Relaxed structures from a DFT study of one CH4 molecule in porous organosilicate glass (SiCOH) with two methyl groups to three Si (modelled as Si27C18O45H54)

They can include metastable forms, forms that only their symmetry keeps from distorting, and reference structures, such as a clean host or a free molecule. Many lattices were held, and may come from another functional. Learned potentials proposed many of the starting structures, and made any amorphous part.

A cell of the film with one added CH4 (19 C, 58 H, 45 O and 27 Si atoms), relaxed in r2SCAN+rVV10:
149
Lattice="13.1147 -0.3886 -0.0922 -0.3884 13.3201 0.3641 -0.1153 0.3827 12.5071" pbc="T T T"
O 9.858 -0.218 -0.011
C 11.517 3.247 0.077
O 3.094 1.012 0.172
H 12.182 7.306 0.273
H 11.314 9.789 0.285
C 10.401 10.394 0.284
Si 10.808 12.186 0.419
Si 8.367 -0.2 0.636
O 0.852 4.978 0.709
Si 1.997 11.034 0.687
H 10.571 6.919 0.945
O 8.025 1.318 1.11
H 11.44 2.922 1.12
H 9.78 10.066 1.125
Si 2.273 5.619 1.158
C 11.628 7.06 1.182
O 1.636 9.591 1.292
H 7.992 4.373 1.534
Si 3.109 0.342 1.634
H 6.311 3.812 1.579
H 12.041 6.144 1.606
H 3.482 3.577 1.757
O 11.598 12.491 1.815
O 1.922 7.022 1.88
H 11.734 7.878 1.896
O 2.423 12.069 1.861
C 7.252 3.836 2.136
H 4.478 8.706 2.206
O 4.569 0.554 2.276
C 3.182 4.489 2.286
O 7.989 12.144 2.307
Si 2.061 8.521 2.442
H 6.765 9.352 2.396
Si 7.838 2.135 2.502
O 2.01 1.065 2.571
H 4.087 4.958 2.686
C 3.772 8.847 3.032
H 2.542 4.188 3.122
H 7.089 4.403 3.058
O 12.66 10.513 3.183
O 9.25 2.157 3.304
Si 11.857 11.919 3.298
H 8.241 9.247 3.37
C 7.214 9.629 3.354
H 3.889 9.872 3.402
Si 5.57 0.265 3.512
O 6.771 1.34 3.455
O 0.964 8.679 3.634
Si 7.253 11.451 3.583
O 5.748 12.074 3.723
H 4.057 8.159 3.836
Si 1.22 1.075 3.978
H 11.281 6.261 4.019
O 10.478 11.647 4.084
H 6.652 9.133 4.15
O 0.655 2.555 4.306
O -0.41 13.37 4.262
Si 0.245 9.928 4.362
Si 9.852 2.01 4.808
O 11.269 2.8 4.825
H 9.863 7 4.79
O 4.818 0.438 4.922
C 10.812 6.488 4.982
O 8.046 11.833 4.953
H 2.759 6.134 5.055
O 10.15 0.453 5.151
O 2.198 0.641 5.181
O 1.357 10.8 5.156
O 12.249 8.948 5.28
Si 9.59 12.171 5.348
Si 12.783 2.726 5.4
H 10.6 5.535 5.474
O 0.103 4.64 5.816
Si 3.572 0.242 5.941
H 8.511 3.782 5.866
H 7.729 2.199 6.017
H 3.052 4.697 6.037
Si 11.915 7.531 6.014
C 8.692 2.718 6.052
C 2.688 5.73 6.071
H 2.426 8.399 6.316
O 0.228 7.188 6.421
Si 0.939 5.743 6.649
H 3.958 9.253 6.567
Si 2.03 10.771 6.637
H 12.706 0.625 6.707
H 3.354 6.304 6.72
O 3.087 11.998 6.737
C 12.903 1.681 6.917
C 2.918 9.178 6.903
H 9.937 10.26 6.855
C 10.093 11.342 6.907
H 9.096 2.619 7.065
H 11.16 11.509 7.096
H 3.823 2.342 7.205
C 3.817 1.273 7.44
O 11.194 7.893 7.425
H 0.785 2.141 7.457
H 12.182 2.014 7.672
O 0.807 10.996 7.693
H 9.535 11.737 7.763
H 4.771 1.031 7.921
H 2.907 8.859 7.949
H 3.017 1.088 8.165
O 0.876 5.4 8.243
H 4.748 10.177 8.911
H 4.637 7.245 9.039
Si 11.517 7.955 9.018
O 12.501 9.204 9.337
Si 0.472 10.76 9.254
O 12.274 6.582 9.446
H 4.358 5.566 9.522
H 2.542 3.537 9.618
H 9.413 9.03 9.635
H 4.593 11.816 9.552
Si 0.485 6.065 9.67
H 9.288 7.267 9.746
C 4.671 10.761 9.833
C 4.52 6.579 9.901
C 9.941 8.122 9.943
O -0.136 12.125 9.878
O 1.841 10.365 10.004
H 3.956 2.561 10.071
O 1.707 6.998 10.182
H 5.598 10.629 10.398
C 3.104 3.125 10.462
H 5.464 6.587 10.457
O 1.353 0.883 10.649
O 0.188 4.857 10.687
Si 3.223 10.252 10.843
H 7.006 0.263 11.029
Si 3.127 7.15 10.964
H 10.118 8.177 11.02
H 3.495 3.958 11.058
O 3.356 8.714 11.35
Si -0.019 12.946 11.265
Si 2.045 2.072 11.527
O 11.639 13.04 11.679
H 9.742 10.571 11.864
H 6.859 11.919 11.942
H 10.949 2.853 11.96
O 3.112 11.234 12.145
Si 0.037 4.294 12.211
O 0.873 2.901 12.274
O 3.075 6.286 12.34
C 6.622 12.935 12.275
O 0.582 11.978 12.42
H 10.819 4.549 12.47
H 5.61 12.924 12.694

A cell of the film with one added CH4 (19 C, 58 H, 45 O and 27 Si atoms), relaxed in r2SCAN+rVV10:
149
Lattice="13.1147 -0.3886 -0.0922 -0.3884 13.3201 0.3641 -0.1153 0.3827 12.5071" pbc="T T T"
C 11.526 3.256 0.047
O 3.097 1.024 0.172
H 5.982 9.277 0.219
H 7.704 8.812 0.295
O 9.448 12.964 0.339
H 11.488 9.764 0.426
C 10.543 10.316 0.393
Si 10.838 12.136 0.446
H 6.432 7.572 0.472
O 0.819 5.063 0.669
Si 2.044 11.048 0.673
Si 7.96 13.001 0.989
O 8.039 1.2 1.118
H 11.456 2.92 1.088
Si 2.254 5.651 1.15
O 1.67 9.609 1.279
H 9.939 10.004 1.254
H 8.063 4.274 1.431
H 6.375 3.737 1.502
Si 3.131 0.352 1.633
H 3.42 3.573 1.717
O 11.599 12.54 1.833
O 1.937 7.046 1.901
O 2.484 12.073 1.851
C 7.319 3.769 2.054
O 4.586 0.592 2.278
C 3.132 4.479 2.261
H 4.483 8.725 2.256
O 7.948 11.998 2.276
Si 7.878 2.071 2.478
Si 2.065 8.551 2.45
O 2.019 1.049 2.574
H 4.043 4.928 2.672
H 6.689 9.219 2.673
H 7.166 4.37 2.956
H 2.486 4.174 3.09
C 3.765 8.879 3.07
O 12.669 10.58 3.211
O 9.295 2.09 3.273
Si 11.854 11.979 3.321
H 3.882 9.908 3.428
Si 5.581 0.279 3.515
O 6.799 1.334 3.462
O 0.941 8.723 3.615
H 8.209 9.215 3.579
C 7.181 9.595 3.571
Si 7.228 11.43 3.621
O 5.73 12.077 3.724
H 4.036 8.2 3.886
Si 1.243 1.097 3.987
H 11.331 6.365 3.959
O 10.469 11.71 4.097
O 0.728 2.596 4.316
O -0.425 13.438 4.285
H 6.662 9.187 4.444
Si 0.256 9.975 4.369
H 9.897 7.064 4.739
Si 9.889 2.028 4.787
O 11.316 2.798 4.764
O 4.831 0.465 4.926
C 10.847 6.552 4.923
O 8.033 11.922 4.948
H 2.755 6.168 5.01
O 10.16 0.489 5.227
O 2.211 0.633 5.186
O 1.393 10.82 5.156
O 12.269 9.004 5.302
Si 12.815 2.758 5.38
H 10.636 5.579 5.377
Si 9.578 12.215 5.368
H 8.559 3.876 5.721
O 0.1 4.682 5.797
Si 3.59 0.256 5.946
H 7.769 2.312 5.986
C 8.735 2.827 5.982
H 3.051 4.725 5.981
C 2.694 5.76 6.025
Si 11.931 7.571 6
H 2.467 8.423 6.291
O 0.242 7.226 6.409
Si 0.952 5.778 6.625
H 3.986 9.274 6.618
Si 2.057 10.789 6.642
H 12.727 0.667 6.702
H 3.372 6.325 6.67
O 3.122 12.01 6.744
H 9.894 10.246 6.8
C 12.915 1.726 6.908
C 2.935 9.19 6.912
C 10.053 11.324 6.901
H 9.142 2.797 6.998
H 11.118 11.476 7.114
H 3.814 2.361 7.207
C 3.819 1.292 7.444
O 11.19 7.899 7.41
H 0.789 2.196 7.464
H 12.18 2.059 7.648
O 0.833 11.024 7.693
H 9.482 11.684 7.763
H 4.773 1.063 7.931
H 2.885 8.849 7.95
H 3.017 1.1 8.165
O 0.907 5.426 8.217
H 4.784 10.123 8.905
Si 11.527 7.967 9
H 4.703 7.232 9.067
Si 0.48 10.778 9.249
O 12.491 9.234 9.309
O 12.301 6.603 9.419
H 4.47 11.798 9.366
H 4.326 5.556 9.489
H 2.561 3.56 9.624
Si 0.508 6.081 9.646
H 9.296 7.272 9.711
H 9.438 9.038 9.699
C 4.644 10.791 9.76
C 4.534 6.545 9.905
C 9.961 8.108 9.947
O -0.11 12.148 9.88
O 1.832 10.355 10.014
H 3.964 2.564 10.069
O 1.728 7.007 10.173
H 5.574 10.809 10.333
C 3.122 3.139 10.465
H 5.464 6.484 10.478
O 1.329 0.932 10.66
O 0.198 4.865 10.653
Si 3.238 10.259 10.814
H 6.962 0.235 11.04
Si 3.148 7.155 10.957
H 10.152 8.099 11.024
H 3.527 3.965 11.059
O 3.396 8.722 11.314
Si -0.005 12.964 11.271
H 6.594 8.724 11.398
Si 2.052 2.104 11.536
O 11.643 13.009 11.695
H 10.97 2.859 11.923
H 6.855 11.87 11.867
H 9.893 10.415 11.988
O 3.15 11.237 12.122
Si 0.043 4.336 12.19
O 0.91 2.964 12.297
O 3.079 6.318 12.348
C 6.599 12.862 12.251
H 10.811 4.548 12.45
O 0.631 12.01 12.418
C 6.594 8.884 12.477
H 5.592 12.809 12.677

A cell of the film with one added CH4 (19 C, 58 H, 45 O and 27 Si atoms), relaxed in r2SCAN+rVV10:
149
Lattice="13.1147 -0.3886 -0.0922 -0.3884 13.3201 0.3641 -0.1153 0.3827 12.5071" pbc="T T T"
O 9.805 -0.233 -0.02
C 11.503 3.227 0.021
O 3.071 0.98 0.18
H 11.292 9.788 0.319
C 10.374 10.384 0.293
H 12.177 7.375 0.426
Si 10.762 12.18 0.428
O 0.801 5.019 0.65
Si 1.965 11.013 0.687
H 10.54 6.896 0.966
Si 7.929 13.091 1.001
O 7.959 1.281 1.123
H 11.426 2.896 1.063
Si 2.229 5.616 1.137
H 9.736 10.055 1.12
C 11.572 7.067 1.282
O 1.613 9.564 1.282
Si 3.063 0.315 1.645
H 6.197 3.737 1.614
H 7.865 4.335 1.566
H 3.388 3.532 1.696
H 11.992 6.15 1.695
O 11.53 12.497 1.833
O 1.902 7.003 1.901
O 2.383 12.041 1.872
H 11.593 7.857 2.034
C 7.14 3.778 2.167
C 3.103 4.437 2.243
O 4.512 0.526 2.312
H 4.447 8.695 2.27
H 6.767 9.316 2.339
O 7.959 12.108 2.302
Si 7.765 2.088 2.521
Si 2.022 8.509 2.451
O 1.947 1.041 2.558
H 4.013 4.879 2.664
H 2.449 4.13 3.066
H 6.968 4.336 3.094
C 3.72 8.844 3.075
O 12.614 10.517 3.178
O 9.185 2.136 3.306
H 8.222 9.204 3.342
C 7.193 9.58 3.312
Si 11.802 11.918 3.31
H 3.828 9.873 3.436
Si 5.524 0.195 3.529
O 6.727 1.268 3.486
O 0.907 8.674 3.624
Si 7.214 11.4 3.564
O 5.702 12.008 3.692
H 3.983 8.165 3.893
Si 1.173 1.065 3.974
H 11.127 6.204 4.118
H 6.618 9.065 4.087
O 10.433 11.632 4.107
O 12.649 12.981 4.182
O 0.623 2.55 4.307
Si 0.181 9.916 4.355
Si 9.792 1.989 4.808
O 11.222 2.752 4.807
O 4.782 0.322 4.95
H 2.642 6.13 4.94
H 9.748 7.008 4.894
O 7.99 11.775 4.945
C 10.691 6.484 5.082
O 10.055 0.428 5.163
O 2.167 0.629 5.162
O 12.165 8.93 5.246
O 1.283 10.777 5.174
Si 12.732 2.709 5.391
Si 9.522 12.144 5.36
H 10.472 5.558 5.622
O 0.02 4.633 5.806
H 8.486 3.793 5.855
H 2.977 4.698 5.915
Si 3.514 0.209 5.956
H 7.677 2.225 6.024
C 2.612 5.73 5.959
Si 11.849 7.542 6.037
C 8.649 2.728 6.051
H 2.38 8.381 6.32
O 0.161 7.183 6.402
Si 0.886 5.741 6.604
H 3.301 6.307 6.581
H 3.892 9.268 6.575
H 12.689 0.609 6.702
Si 1.935 10.741 6.664
O 2.962 11.988 6.808
C 12.861 1.671 6.911
C 2.856 9.164 6.914
H 9.867 10.246 6.885
C 10.015 11.329 6.929
H 9.052 2.63 7.065
H 11.079 11.504 7.13
H 3.796 2.341 7.161
C 3.774 1.279 7.425
H 0.737 2.154 7.461
O 11.194 7.959 7.466
H 12.125 1.988 7.659
O 0.688 10.916 7.702
H 9.443 11.728 7.773
H 4.723 1.037 7.915
H 2.858 8.834 7.958
H 2.97 1.124 8.152
O 0.885 5.401 8.2
H 4.713 10.213 8.898
H 4.635 7.241 9.042
Si 11.504 7.938 9.061
Si 0.423 10.741 9.286
O 12.261 6.546 9.418
H 4.332 5.562 9.508
O 12.477 9.175 9.459
H 2.558 3.504 9.62
Si 0.483 6.042 9.634
H 4.609 11.833 9.594
H 9.383 8.96 9.706
H 9.286 7.193 9.78
C 4.66 10.768 9.839
C 4.504 6.569 9.898
O -0.176 12.122 9.887
C 9.927 8.055 9.992
O 1.831 10.397 9.985
H 3.956 2.51 10.081
O 1.691 6.982 10.163
H 5.588 10.591 10.39
C 3.112 3.088 10.467
H 5.442 6.56 10.461
O 0.195 4.816 10.634
O 1.316 0.878 10.665
Si 3.204 10.26 10.836
H 6.945 0.228 11.034
Si 3.107 7.148 10.951
H 3.512 3.918 11.059
H 10.109 8.09 11.069
O 3.326 8.715 11.323
Si -0.056 12.939 11.277
Si 2.033 2.057 11.535
O 11.605 13.036 11.698
H 10.944 2.831 11.899
H 9.74 10.551 11.86
H 6.812 11.886 11.947
O 3.085 11.227 12.149
Si 0.024 4.293 12.171
O 0.885 2.918 12.284
O 3.05 6.301 12.337
C 6.57 12.9 12.281
H 10.796 4.524 12.419
O 0.55 11.962 12.423
H 5.56 12.884 12.705

A cell of the film with one added CH4 (19 C, 58 H, 45 O and 27 Si atoms), relaxed in r2SCAN+rVV10:
149
Lattice="13.1147 -0.3886 -0.0922 -0.3884 13.3201 0.3641 -0.1153 0.3827 12.5071" pbc="T T T"
O 9.883 -0.21 -0.015
O 3.121 1.011 0.177
C 10.478 10.414 0.323
H 11.399 9.825 0.38
Si 10.846 12.218 0.442
Si 8.381 -0.198 0.604
O 0.825 5.066 0.624
Si 2.042 11.051 0.689
H 11.459 2.903 0.995
O 8.042 1.304 1.129
Si 2.258 5.649 1.122
H 9.82 10.097 1.14
O 1.675 9.606 1.283
Si 3.11 0.355 1.645
H 6.369 3.808 1.642
H 8.054 4.361 1.626
H 3.419 3.564 1.674
O 11.612 12.551 1.845
O 1.941 7.038 1.884
O 2.47 12.074 1.873
C 7.306 3.812 2.208
C 3.122 4.461 2.228
O 7.976 12.094 2.235
O 4.542 0.611 2.33
H 4.484 8.712 2.309
Si 2.058 8.538 2.449
H 6.777 9.305 2.376
O 1.964 1.054 2.544
Si 7.869 2.095 2.538
H 4.025 4.903 2.661
H 2.462 4.142 3.042
H 7.137 4.355 3.143
C 3.745 8.865 3.103
O 12.654 10.554 3.191
O 9.28 2.067 3.34
C 7.21 9.607 3.334
Si 11.852 11.959 3.323
H 8.24 9.234 3.371
Si 5.574 0.247 3.518
O 6.787 1.307 3.476
H 3.85 9.895 3.463
Si 7.234 11.434 3.523
O 0.919 8.693 3.601
O 5.727 12.058 3.638
H 3.995 8.187 3.926
Si 1.228 1.082 3.98
H 11.196 6.27 4.061
H 6.643 9.124 4.134
O 10.462 11.686 4.085
O 0.684 2.566 4.324
O -0.418 13.391 4.312
Si 0.22 9.939 4.353
Si 9.856 1.964 4.86
O 11.282 2.732 4.867
H 2.691 6.167 4.903
H 9.804 7.02 4.87
O 8.008 11.852 4.892
O 4.865 0.364 4.957
C 10.757 6.507 5.035
O 2.246 0.642 5.145
O 1.342 10.777 5.168
O 10.114 0.412 5.264
O 12.207 8.96 5.253
Si 12.804 2.724 5.418
Si 9.543 12.144 5.352
H 10.558 5.558 5.543
H 8.508 3.792 5.804
O 0.073 4.66 5.794
Si 3.589 0.221 5.946
H 3.027 4.723 5.862
C 2.667 5.757 5.919
Si 11.9 7.556 6.019
H 7.731 2.219 6.058
C 8.693 2.743 6.059
O 0.219 7.209 6.377
H 2.391 8.384 6.37
H 3.365 6.324 6.541
Si 0.947 5.769 6.579
H 3.924 9.242 6.595
H 9.906 10.123 6.689
Si 2 10.761 6.656
H 12.754 0.659 6.781
O 3.055 11.988 6.764
C 2.888 9.171 6.941
C 9.978 11.2 6.864
C 12.982 1.716 6.953
H 9.097 2.709 7.076
H 3.828 2.337 7.188
H 11.009 11.412 7.169
C 3.83 1.27 7.434
H 0.888 2.165 7.44
O 11.232 7.942 7.45
H 12.31 2.085 7.736
O 0.767 10.99 7.701
H 9.317 11.465 7.694
H 4.787 1.04 7.913
H 2.888 8.868 7.992
H 3.035 1.087 8.165
O 0.959 5.435 8.175
H 10.345 0.489 8.33
H 8.568 0.388 8.408
H 4.751 10.255 8.874
C 9.486 0.413 8.999
H 4.714 7.254 9.047
Si 11.567 7.958 9.04
Si 0.481 10.781 9.276
O 12.338 6.578 9.408
O 12.533 9.21 9.405
H 4.436 5.58 9.546
H 2.641 3.539 9.614
Si 0.56 6.073 9.61
H 4.66 11.867 9.589
H 9.47 1.266 9.68
H 9.46 8.991 9.724
H 9.352 7.224 9.771
C 4.707 10.799 9.821
C 4.588 6.599 9.916
O -0.127 12.15 9.896
C 10.001 8.077 9.99
O 1.877 10.423 9.996
H 9.184 12.819 9.953
H 4.031 2.534 10.077
O 1.771 7.01 10.134
H 5.639 10.612 10.363
C 3.19 3.117 10.462
H 5.522 6.618 10.485
O 1.382 0.918 10.646
O 0.272 4.841 10.603
Si 3.259 10.288 10.83
Si 3.174 7.175 10.946
H 7.047 0.374 10.99
H 3.594 3.944 11.057
H 10.194 8.095 11.066
O 3.388 8.743 11.317
Si 0.015 12.979 11.278
Si 2.1 2.094 11.524
O 11.683 13.08 11.711
H 11.026 2.827 11.826
H 6.898 12.005 11.814
H 9.866 10.562 11.883
Si 0.08 4.324 12.14
O 3.155 11.254 12.145
C 6.653 12.999 12.2
O 0.955 2.96 12.272
H 10.834 4.518 12.333
O 3.092 6.326 12.329
O 0.631 12.013 12.426
C 11.44 3.615 12.462
H 5.636 12.963 12.606

A cell of the film with one added CH4 (19 C, 58 H, 45 O and 27 Si atoms), relaxed in r2SCAN+rVV10:
149
Lattice="13.1147 -0.3886 -0.0922 -0.3884 13.3201 0.3641 -0.1153 0.3827 12.5071" pbc="T T T"
O 9.872 -0.175 -0.034
O 2.97 1.074 0.101
C 11.36 3.239 0.142
H 10.804 4.181 0.109
C 10.261 10.394 0.539
Si 10.77 12.163 0.451
Si 8.379 -0.042 0.594
H 11.14 9.74 0.559
O 0.738 4.902 0.718
Si 2.023 11.054 0.709
O 8.133 1.506 1.03
H 11.321 2.858 1.169
Si 2.129 5.602 1.161
O 1.666 9.642 1.373
H 6.542 4.101 1.454
H 8.252 4.567 1.518
H 9.691 10.216 1.458
Si 3.062 0.431 1.572
O 1.722 7.032 1.802
O 2.426 12.148 1.835
O 11.622 12.536 1.796
H 3.388 3.627 1.883
C 7.451 4.058 2.062
O 4.539 0.715 2.151
H 4.411 8.514 2.247
H 6.606 9.6 2.336
O 7.932 12.332 2.284
Si 7.915 2.318 2.421
C 3.065 4.562 2.354
O 1.976 1.126 2.543
Si 1.98 8.478 2.455
H 3.96 5.079 2.717
H 7.267 4.611 2.989
C 3.706 8.644 3.075
H 2.437 4.299 3.212
O 12.629 10.537 3.186
O 6.742 1.584 3.289
O 9.28 2.236 3.295
H 8.071 9.391 3.311
C 7.068 9.832 3.3
Si 11.849 11.957 3.285
Si 5.542 0.518 3.405
H 3.875 9.639 3.503
O 0.877 8.666 3.637
Si 7.189 11.647 3.559
O 5.712 12.317 3.725
H 3.949 7.895 3.837
Si 1.187 1.134 3.951
H 11.383 6.406 3.955
O 10.448 11.712 4.044
H 6.478 9.35 4.085
O 0.576 2.6 4.248
O -0.409 13.388 4.258
Si 0.242 9.965 4.358
H 9.927 7.134 4.665
O 4.789 0.8 4.8
Si 9.849 2.085 4.811
O 11.237 2.921 4.885
C 10.859 6.607 4.895
O 8.02 11.979 4.919
O 10.196 0.531 5.127
O 1.421 10.818 5.066
O 2.174 0.747 5.164
H 10.611 5.64 5.344
H 2.865 6.233 5.303
Si 9.576 12.256 5.313
Si 12.78 2.819 5.376
O 12.283 9.054 5.353
O 0.163 4.73 5.717
Si 3.607 0.384 5.83
H 8.425 3.796 5.855
H 7.687 2.19 5.966
C 8.634 2.736 6.034
Si 11.916 7.609 6.012
H 3.605 8.971 6.088
H 3.09 4.798 6.311
C 2.697 5.821 6.304
H 7.806 8.752 6.409
O 3.273 12.095 6.428
O 0.214 7.252 6.454
Si 2.166 10.91 6.508
H 12.657 0.768 6.747
Si 0.896 5.794 6.687
H 6.661 10.068 6.772
H 9.893 10.319 6.795
C 12.949 1.81 6.911
C 2.999 9.326 6.928
C 10.051 11.399 6.867
H 3.272 6.412 7.021
H 9.014 2.637 7.055
H 6.219 8.373 7.127
C 7.036 9.097 7.101
H 11.115 11.563 7.078
H 2.254 8.559 7.16
H 3.763 2.351 7.302
C 3.813 1.265 7.427
H 0.867 2.201 7.366
O 11.146 7.928 7.412
O 1.025 11.306 7.609
H 12.32 2.219 7.711
H 9.476 11.779 7.718
H 3.656 9.449 7.792
H 4.779 1.023 7.883
H 3.025 0.967 8.128
H 7.471 9.194 8.098
O 0.651 5.366 8.244
Si 11.655 8.091 8.951
H 4.514 7.289 9.072
O -0.184 9.484 9.088
Si 0.687 10.832 9.116
H 5.133 9.819 9.299
H 2.286 3.533 9.524
O 12.162 6.641 9.482
H 4.339 5.604 9.577
Si 0.323 6.046 9.681
H 9.989 9.714 9.702
H 5.035 11.527 9.752
C 4.433 6.63 9.944
H 9.392 8.05 9.874
O 2.09 10.569 9.867
O -0.149 11.998 9.865
H 3.748 2.632 9.987
C 10.269 8.694 9.988
C 4.939 10.504 10.129
O 1.606 6.906 10.163
C 2.87 3.159 10.372
H 5.368 6.707 10.506
O 1.236 0.832 10.605
O -0.03 4.86 10.703
Si 3.292 10.229 10.898
H 5.725 10.345 10.874
H 7.013 0.505 10.999
H 3.22 4.016 10.958
Si 2.992 7.123 10.982
H 10.552 8.7 11.044
Si -0.061 12.843 11.241
O 3.128 8.691 11.395
Si 1.873 2.068 11.458
O 11.571 12.85 11.644
H 6.801 12.141 11.873
H 10.736 2.897 12.007
O 0.665 2.844 12.206
Si -0.133 4.26 12.217
H 9.519 10.49 12.197
O 3.15 11.219 12.189
C 6.609 13.157 12.231
O 2.946 6.242 12.347
O 0.606 11.931 12.401
H 5.6 13.18 12.657

A cell of the film with one added CH4 (19 C, 58 H, 45 O and 27 Si atoms), relaxed in r2SCAN+rVV10:
149
Lattice="13.1147 -0.3886 -0.0922 -0.3884 13.3201 0.3641 -0.1153 0.3827 12.5071" pbc="T T T"
O 2.988 0.936 0.048
H 10.799 4.006 0.132
C 11.351 3.06 0.158
O 9.535 13.024 0.331
Si 10.813 12.03 0.423
Si 8.402 -0.177 0.53
H 11.147 9.603 0.581
C 10.279 10.271 0.561
O 0.727 4.717 0.726
Si 2.042 10.918 0.699
O 8.129 1.369 0.957
H 11.316 2.676 1.183
Si 2.087 5.469 1.173
H 6.469 3.918 1.28
H 8.153 4.466 1.383
O 1.655 9.525 1.384
Si 3.072 0.313 1.528
H 9.724 10.126 1.494
O 11.719 12.411 1.73
O 1.624 6.906 1.763
O 2.444 12.027 1.811
C 7.362 3.928 1.913
H 3.367 3.542 1.984
O 4.538 0.615 2.125
H 4.375 8.195 2.228
O 7.892 12.193 2.21
Si 7.894 2.217 2.323
H 6.476 9.479 2.314
C 3.027 4.491 2.413
Si 1.943 8.33 2.439
O 1.97 1.014 2.478
H 7.124 4.487 2.824
H 3.911 5.036 2.762
C 3.68 8.418 3.044
O 6.761 1.469 3.231
O 9.267 2.216 3.189
H 8.003 9.253 3.182
C 7.007 9.705 3.242
O 12.634 10.419 3.191
Si 11.88 11.853 3.235
H 2.393 4.255 3.275
Si 5.552 0.418 3.371
H 3.911 9.422 3.417
Si 7.166 11.516 3.499
O 0.863 8.54 3.638
O 5.703 12.211 3.7
H 3.871 7.701 3.849
Si 1.2 1.031 3.895
O 10.44 11.657 3.929
H 11.366 6.381 3.952
H 6.47 9.228 4.067
O 0.591 2.498 4.187
O -0.396 13.282 4.229
Si 0.261 9.855 4.36
Si 9.831 2.03 4.703
H 9.922 7.064 4.732
O 4.819 0.724 4.774
O 11.246 2.82 4.777
O 8.029 11.82 4.844
C 10.866 6.54 4.914
O 10.116 0.462 5.011
O 1.464 10.707 5.027
O 2.198 0.647 5.098
Si 9.574 12.176 5.212
Si 12.775 2.709 5.303
H 10.644 5.554 5.332
H 2.928 6.056 5.417
O 12.329 8.96 5.388
O 0.168 4.612 5.673
Si 3.623 0.301 5.787
H 7.662 2.259 5.834
H 8.526 3.803 5.786
C 8.648 2.725 5.933
Si 11.949 7.511 6.034
H 3.751 8.933 6.056
H 3.079 4.627 6.446
C 2.694 5.652 6.408
O 3.307 12.011 6.381
O 0.238 7.123 6.451
Si 2.222 10.807 6.462
H 12.561 0.651 6.652
Si 0.876 5.647 6.694
H 9.915 10.28 6.741
C 12.899 1.678 6.829
C 10.141 11.351 6.753
C 3.078 9.23 6.866
H 11.229 11.451 6.851
H 9.001 2.564 6.956
H 2.34 8.435 7.007
H 3.706 2.274 7.25
H 3.23 6.243 7.156
H 7.212 13.217 7.168
H 0.816 2.019 7.286
H 5.768 12.193 7.345
C 3.775 1.191 7.385
O 11.204 7.822 7.449
H 12.287 2.106 7.631
O 1.086 11.181 7.575
H 9.682 11.797 7.64
H 3.665 9.327 7.782
C 6.675 12.545 7.839
H 4.729 0.97 7.872
H 2.97 0.882 8.062
H 7.306 11.689 8.078
O 0.546 5.194 8.228
H 6.419 13.073 8.76
Si 11.743 7.99 8.977
H 4.579 7.104 9.127
O -0.046 9.321 9.073
Si 0.772 10.703 9.085
H 5.191 9.6 9.357
H 2.256 3.406 9.488
O 12.196 6.532 9.534
H 4.488 5.448 9.736
Si 0.31 5.875 9.681
H 10.186 9.712 9.745
O 2.19 10.5 9.829
O -0.107 11.841 9.827
H 3.734 2.531 9.946
H 9.492 8.088 9.931
H 5.187 11.285 9.893
C 4.5 6.5 10.037
C 10.409 8.678 10.028
O 1.659 6.659 10.109
C 5.011 10.255 10.214
C 2.846 3.04 10.334
O 1.248 0.691 10.557
H 5.404 6.672 10.63
O -0.063 4.704 10.711
H 7.102 0.423 10.909
H 3.181 3.901 10.923
Si 3.32 10.065 10.908
Si 2.99 6.956 10.99
H 5.755 10.01 10.98
H 10.709 8.668 11.078
Si -0.034 12.693 11.198
Si 1.873 1.927 11.419
O 3.037 8.535 11.374
O 11.589 12.681 11.591
H 6.943 12.042 11.697
H 10.72 2.723 12.023
C 6.696 13.028 12.102
O 0.657 2.674 12.181
Si -0.148 4.086 12.219
H 9.515 10.357 12.238
O 3.182 11.047 12.205
O 2.921 6.099 12.37
O 0.643 11.795 12.363
H 5.673 12.989 12.493
